Relaxed crystal structures

CaRhO3 (Cmcm), relaxed in r2SCAN:
{"group": "Cmcm", "cell": {"a": 3.107, "b": 9.788, "c": 7.288}, "sites": [["Ca", "4c", 0, 0.2504, 0.25], ["Rh", "4a", 0, 0, 0], ["O", "4c", 0, 0.9244, 0.25], ["O", "8f", 0, 0.3732, 0.5522]]}

CaV2O4 (Pnma), relaxed in r2SCAN:
{"group": "Pnma", "cell": {"a": 9.195, "b": 3.002, "c": 10.652}, "sites": [["Ca", "4c", 0.2436, 0.25, 0.1544], ["V", "4c", 0.0659, 0.25, 0.3884], ["V", "4c", 0.0816, 0.25, 0.8952], ["O", "4c", 0.0827, 0.25, 0.5724], ["O", "4c", 0.2907, 0.25, 0.8378], ["O", "4c", 0.384, 0.25, 0.5255], ["O", "4c", 0.4785, 0.25, 0.2808]]}

Ca2MnO4 (I4/mmm), relaxed in r2SCAN:
{"group": "I4/mmm", "cell": {"a": 3.683, "c": 11.821}, "sites": [["Ca", "4e", 0, 0, 0.3547], ["Mn", "2a", 0, 0, 0], ["O", "4c", 0, 0.5, 0], ["O", "4e", 0, 0, 0.1627]]}

CaV2O5 (Pmmn), relaxed in r2SCAN:
{"group": "Pmmn", "origin": 2, "cell": {"a": 3.569, "b": 11.316, "c": 4.935}, "sites": [["Ca", "2a", 0.25, 0.25, 0.1518], ["V", "4e", 0.25, 0.5967, 0.388], ["O", "2b", 0.25, 0.75, 0.5456], ["O", "4e", 0.25, 0.0743, 0.4656], ["O", "4e", 0.25, 0.6239, 0.0597]]}

CaIrO3 (Cmcm), relaxed in r2SCAN:
{"group": "Cmcm", "cell": {"a": 3.17, "b": 9.778, "c": 7.288}, "sites": [["Ca", "4c", 0, 0.2483, 0.25], ["Ir", "4a", 0, 0, 0], ["O", "4c", 0, 0.9217, 0.25], ["O", "8f", 0, 0.3745, 0.5506]]}
